Relaxed surfaces of Re2RhB (Cmcm)

Miller indices refer to the conventional cell with roughly a = 2.9 Å, b = 9.2 Å, c = 7.2 Å. A slab's termination, or an adsorbate's site, needn't be the most stable one. Unless it was free, the lattice is the bulk crystal's, which may come from another functional.

A (010) slab (6 B, 12 Re and 6 Rh atoms), relaxed in r2SCAN:
24
Lattice="2.8694 0 0 0 7.3438 0 0 0 28.2671" pbc="T T F"
B 0 1.836 7.85
Re 1.435 0.38 8.357
Re 1.435 3.292 8.357
Rh 0 5.508 8.744
Rh 0 1.836 10.212
Re 1.435 4.177 10.739
Re 1.435 6.839 10.739
B 0 5.508 11.754
B 1.435 1.836 11.863
Re 0 0.521 12.916
Re 0 3.151 12.916
Rh 1.435 5.508 13.366
Rh 1.435 1.836 14.901
Re 0 4.193 15.351
Re 0 6.823 15.351
B 1.435 5.508 16.404
B 0 1.836 16.513
Re 1.435 0.505 17.528
Re 1.435 3.167 17.528
Rh 0 5.508 18.055
Rh 0 1.836 19.523
Re 1.435 4.052 19.91
Re 1.435 6.964 19.91
B 0 5.508 20.417

A (021) slab (6 B, 12 Re and 6 Rh atoms), relaxed in r2SCAN:
24
Lattice="2.8694 0 0 1.4347 8.6808 0 0 0 25.5795" pbc="T T F"
Rh 2.869 0.559 7.373
Re 2.869 7.12 8.065
B 1.435 5.606 8.331
Re 1.435 2.601 8.403
Re 2.869 4.638 9.467
Re 1.435 0.376 9.628
B 2.869 2.049 9.92
Rh 1.435 6.851 10.463
Rh 1.435 2.984 11.217
B 2.869 7.742 11.84
Re 2.869 0.74 12.064
Re 2.869 5.18 12.157
Re 1.435 7.16 13.422
Re 2.869 2.919 13.515
B 1.435 4.598 13.739
Rh 1.435 0.675 14.363
Rh 2.869 5.489 15.117
B 2.869 1.61 15.66
Re 1.435 3.283 15.952
Re 1.435 7.702 16.113
Re 1.435 1.058 17.176
B 2.869 6.734 17.249
Re 1.435 5.22 17.514
Rh 2.869 3.1 18.206

A (130) slab (10 B, 20 Re and 10 Rh atoms), relaxed in r2SCAN:
40
Lattice="6.3206 0 0 0 7.3438 0 0 0 24.0705" pbc="T T F"
B 5.067 1.836 7.241
Rh 0.849 1.836 7.515
Re 3.399 0.451 7.785
Re 3.399 3.221 7.785
B 4.003 5.508 7.926
Re 5.819 4.193 8.073
Re 5.819 6.823 8.073
Rh 1.918 5.508 8.387
B 2.995 1.836 9.302
Rh 5.224 1.836 9.445
Re 1.292 0.488 9.713
Re 1.292 3.184 9.713
Re 3.997 4.218 10.099
Re 3.997 6.798 10.099
Rh 0.07 5.508 10.386
B 2.238 5.508 10.484
Rh 3.343 1.836 11.418
B 1.179 1.836 11.514
Re 5.727 0.506 11.799
Re 5.727 3.166 11.799
Re 1.969 4.178 12.272
Re 1.969 6.838 12.272
B 0.196 5.508 12.557
Rh 4.353 5.508 12.653
B 5.459 1.836 13.586
Rh 1.306 1.836 13.684
Re 3.699 0.546 13.971
Re 3.699 3.126 13.971
Re 0.084 4.16 14.357
Re 0.084 6.855 14.357
Rh 2.472 5.508 14.626
B 4.701 5.508 14.768
Rh 5.779 1.836 15.683
Re 1.878 0.521 15.998
Re 1.878 3.151 15.998
B 3.694 1.836 16.145
Re 4.298 4.123 16.285
Re 4.298 6.893 16.285
Rh 0.527 5.508 16.556
B 2.63 5.508 16.83

A (041) slab (10 B, 20 Re and 10 Rh atoms), relaxed in r2SCAN:
40
Lattice="2.8694 0 0 1.4347 15.3998 0 0 0 26.5278" pbc="T T F"
Rh 1.435 14.704 7.712
B 1.435 10.905 7.805
Re 2.869 12.452 7.843
Re 2.869 9.731 8.776
Re 1.435 1.048 9.226
Rh 1.435 7.779 9.813
Re 2.869 13.974 9.822
B 1.435 4.056 9.896
Re 2.869 5.576 10.062
Rh 1.435 11.654 10.112
B 2.869 0.123 10.55
Re 2.869 2.808 10.741
Re 2.869 9.643 11.372
B 2.869 12.22 11.664
Rh 1.435 0.781 12.019
Re 2.869 7.113 12.086
Rh 1.435 4.724 12.26
Re 1.435 13.791 12.294
B 1.435 8.671 12.748
Re 1.435 11.274 13.068
Re 2.869 2.686 13.46
B 2.869 5.289 13.78
Re 2.869 0.17 14.234
Rh 2.869 9.236 14.267
Re 1.435 6.847 14.442
Rh 2.869 13.179 14.508
B 1.435 1.74 14.863
Re 1.435 4.317 15.155
Re 1.435 11.153 15.787
B 1.435 13.838 15.978
Rh 2.869 2.306 16.416
Re 1.435 8.384 16.466
B 2.869 9.905 16.631
Rh 2.869 6.181 16.715
Re 2.869 15.386 16.706
Re 2.869 12.912 17.302
Re 1.435 4.229 17.751
Re 1.435 1.508 18.685
B 2.869 3.055 18.723
Rh 1.435 14.656 18.816
